Relaxed crystal structures

MgSi8As10 (C2/m), relaxed in r2SCAN+rVV10:
{"group": "C2/m", "cell": {"a": 20.074, "b": 3.701, "c": 11.157, "beta": 98.62}, "sites": [["Mg", "2a", 0, 0, 0], ["Si", "4i", 0.2344, 0.5, 0.5507], ["Si", "4i", 0.2788, 0.5, 0.7555], ["Si", "4i", 0.1176, 0.5, 0.5283], ["Si", "4i", 0.1255, 0, 0.819], ["As", "4i", 0.2462, 0, 0.8671], ["As", "4i", 0.0673, 0, 0.6157], ["As", "4i", 0.0961, 0.5, 0.9324], ["As", "4i", 0.3998, 0.5, 0.7908], ["As", "4i", 0.0576, 0.5, 0.3248]]}

MgSi4As18 (Pbam), relaxed in r2SCAN+rVV10:
{"group": "Pbam", "cell": {"a": 14.082, "b": 22.967, "c": 3.673}, "sites": [["Mg", "2a", 0, 0, 0], ["Si", "4g", 0.295, 0.1084, 0], ["Si", "4h", 0.3638, 0.239, 0.5], ["As", "4h", 0.1239, 0.0299, 0.5], ["As", "4h", 0.2644, 0.97, 0.5], ["As", "4h", 0.1914, 0.1253, 0.5], ["As", "4g", 0.3615, 0.0122, 0], ["As", "4g", 0.4172, 0.1814, 0], ["As", "4h", 0.2048, 0.2738, 0.5], ["As", "4h", 0.4668, 0.3202, 0.5], ["As", "4g", 0.2189, 0.3456, 0], ["As", "4g", 0.3929, 0.3756, 0]]}

MgSi20As24 (C2/m), relaxed in r2SCAN+rVV10:
{"group": "C2/m", "cell": {"a": 16.048, "b": 3.671, "c": 35.254, "beta": 102.78}, "sites": [["Mg", "2d", 0, 0.5, 0.5], ["Si", "4i", 0.063, 0, 0.0241], ["Si", "4i", 0.115, 0.5, 0.1113], ["Si", "4i", 0.2262, 0.5, 0.0786], ["Si", "4i", 0.3458, 0, 0.1564], ["Si", "4i", 0.235, 0, 0.1894], ["Si", "4i", 0.3989, 0.5, 0.2432], ["Si", "4i", 0.5247, 0.5, 0.2915], ["Si", "4i", 0.5685, 0, 0.3772], ["Si", "4i", 0.6843, 0, 0.3478], ["Si", "4i", 0.8132, 0.5, 0.4283], ["As", "4i", 0.1497, 0.5, 0.0127], ["As", "4i", 0.0245, 0, 0.0864], ["As", "4i", 0.3226, 0, 0.0876], ["As", "4i", 0.1384, 0.5, 0.1802], ["As", "4i", 0.4365, 0.5, 0.1809], ["As", "4i", 0.3125, 0, 0.2551], ["As", "4i", 0.6127, 0, 0.2811], ["As", "4i", 0.4785, 0.5, 0.3524], ["As", "4i", 0.7796, 0.5, 0.3591], ["As", "4i", 0.6024, 0, 0.4459], ["As", "4i", 0.7059, 0.5, 0.4669], ["As", "4i", 0.9063, 0, 0.4447]]}

SnSi20As24 (C2/m), relaxed in r2SCAN+rVV10:
{"group": "C2/m", "cell": {"a": 16.064, "b": 3.673, "c": 35.924, "beta": 103.42}, "sites": [["Sn", "2d", 0, 0.5, 0.5], ["Si", "4i", 0.0635, 0, 0.0238], ["Si", "4i", 0.1162, 0.5, 0.1093], ["Si", "4i", 0.2275, 0.5, 0.0777], ["Si", "4i", 0.3477, 0, 0.1547], ["Si", "4i", 0.2363, 0, 0.1862], ["Si", "4i", 0.4002, 0.5, 0.2404], ["Si", "4i", 0.5276, 0.5, 0.2879], ["Si", "4i", 0.584, 0, 0.3734], ["Si", "4i", 0.6926, 0, 0.3403], ["Si", "4i", 0.8248, 0.5, 0.4164], ["As", "4i", 0.1501, 0.5, 0.0127], ["As", "4i", 0.0255, 0, 0.0847], ["As", "4i", 0.3241, 0, 0.0869], ["As", "4i", 0.1397, 0.5, 0.177], ["As", "4i", 0.4384, 0.5, 0.1794], ["As", "4i", 0.3132, 0, 0.2511], ["As", "4i", 0.613, 0, 0.2758], ["As", "4i", 0.492, 0.5, 0.3499], ["As", "4i", 0.7884, 0.5, 0.3484], ["As", "4i", 0.6242, 0, 0.4417], ["As", "4i", 0.7301, 0.5, 0.4582], ["As", "4i", 0.9181, 0, 0.4351]]}

MgSi24As28 (C2/m), relaxed in r2SCAN+rVV10:
{"group": "C2/m", "cell": {"a": 15.877, "b": 3.671, "c": 41.171, "beta": 93.86}, "sites": [["Mg", "2d", 0, 0.5, 0.5], ["Si", "4i", 0.9518, 0, 0.0203], ["Si", "4i", 0.9527, 0.5, 0.0937], ["Si", "4i", 0.8204, 0.5, 0.0655], ["Si", "4i", 0.7452, 0, 0.1296], ["Si", "4i", 0.8765, 0, 0.1583], ["Si", "4i", 0.7421, 0.5, 0.2018], ["Si", "4i", 0.6536, 0.5, 0.2449], ["Si", "4i", 0.7017, 0, 0.3155], ["Si", "4i", 0.5577, 0, 0.3019], ["Si", "4i", 0.7345, 0, 0.3716], ["Si", "4i", 0.6039, 0, 0.3941], ["Si", "4i", 0.8373, 0.5, 0.4405], ["As", "4i", 0.8572, 0.5, 0.0107], ["As", "4i", 0.0287, 0, 0.0729], ["As", "4i", 0.7283, 0, 0.0721], ["As", "4i", 0.969, 0.5, 0.1516], ["As", "4i", 0.6677, 0.5, 0.1493], ["As", "4i", 0.837, 0, 0.2129], ["As", "4i", 0.5567, 0, 0.2436], ["As", "4i", 0.7626, 0.5, 0.2889], ["As", "4i", 0.4782, 0.5, 0.3198], ["As", "4i", 0.5112, 0.5, 0.3812], ["As", "4i", 0.8264, 0.5, 0.3827], ["As", "4i", 0.6191, 0, 0.4524], ["As", "4i", 0.7147, 0.5, 0.4716], ["As", "4i", 0.925, 0, 0.455]]}

MgSi30As34 (C2/m), relaxed in r2SCAN+rVV10:
{"group": "C2/m", "cell": {"a": 15.928, "b": 3.671, "c": 50.263, "beta": 90.05}, "sites": [["Mg", "2d", 0, 0.5, 0.5], ["Si", "4i", 0.1471, 0.5, 0.0168], ["Si", "4i", 0.278, 0.5, 0.0373], ["Si", "4i", 0.1454, 0, 0.0764], ["Si", "4i", 0.0424, 0, 0.1095], ["Si", "4i", 0.0272, 0.5, 0.1692], ["Si", "4i", 0.9014, 0.5, 0.1454], ["Si", "4i", 0.8132, 0, 0.1977], ["Si", "4i", 0.9382, 0, 0.2217], ["Si", "4i", 0.7954, 0.5, 0.2567], ["Si", "4i", 0.6989, 0.5, 0.2917], ["Si", "4i", 0.734, 0, 0.3495], ["Si", "4i", 0.593, 0, 0.3382], ["Si", "4i", 0.7567, 0, 0.3953], ["Si", "4i", 0.6225, 0, 0.4135], ["Si", "4i", 0.8474, 0.5, 0.4516], ["As", "4i", 0.0706, 0, 0.0348], ["As", "4i", 0.3699, 0, 0.0301], ["As", "4i", 0.2392, 0.5, 0.0829], ["As", "4i", 0.9501, 0.5, 0.1007], ["As", "4i", 0.1075, 0, 0.1527], ["As", "4i", 0.8082, 0, 0.1506], ["As", "4i", 0.0317, 0.5, 0.2165], ["As", "4i", 0.732, 0.5, 0.2135], ["As", "4i", 0.8879, 0, 0.2661], ["As", "4i", 0.6025, 0, 0.2906], ["As", "4i", 0.7995, 0.5, 0.3278], ["As", "4i", 0.5104, 0.5, 0.3528], ["As", "4i", 0.5323, 0.5, 0.403], ["As", "4i", 0.8464, 0.5, 0.4044], ["As", "4i", 0.6274, 0, 0.4612], ["As", "4i", 0.7195, 0.5, 0.4769], ["As", "4i", 0.9325, 0, 0.4633]]}

MgSi16As20 (C2/m), relaxed in r2SCAN+rVV10:
{"group": "C2/m", "cell": {"a": 15.915, "b": 3.66, "c": 30.436, "beta": 109.76}, "sites": [["Mg", "2c", 0, 0, 0.5], ["Si", "4i", 0.0703, 0, 0.0291], ["Si", "4i", 0.1473, 0.5, 0.1337], ["Si", "4i", 0.2505, 0.5, 0.0947], ["Si", "4i", 0.3934, 0, 0.1883], ["Si", "4i", 0.2902, 0, 0.2271], ["Si", "4i", 0.4692, 0.5, 0.2928], ["Si", "4i", 0.6098, 0.5, 0.3512], ["Si", "4i", 0.7954, 0, 0.4202], ["As", "4i", 0.1549, 0.5, 0.0156], ["As", "4i", 0.0489, 0, 0.1037], ["As", "4i", 0.3505, 0, 0.1056], ["As", "4i", 0.1902, 0.5, 0.2163], ["As", "4i", 0.4917, 0.5, 0.2184], ["As", "4i", 0.3848, 0, 0.3065], ["As", "4i", 0.6966, 0, 0.3408], ["As", "4i", 0.5925, 0.5, 0.4275], ["As", "4i", 0.6967, 0, 0.4656], ["As", "4i", 0.8936, 0.5, 0.4305]]}
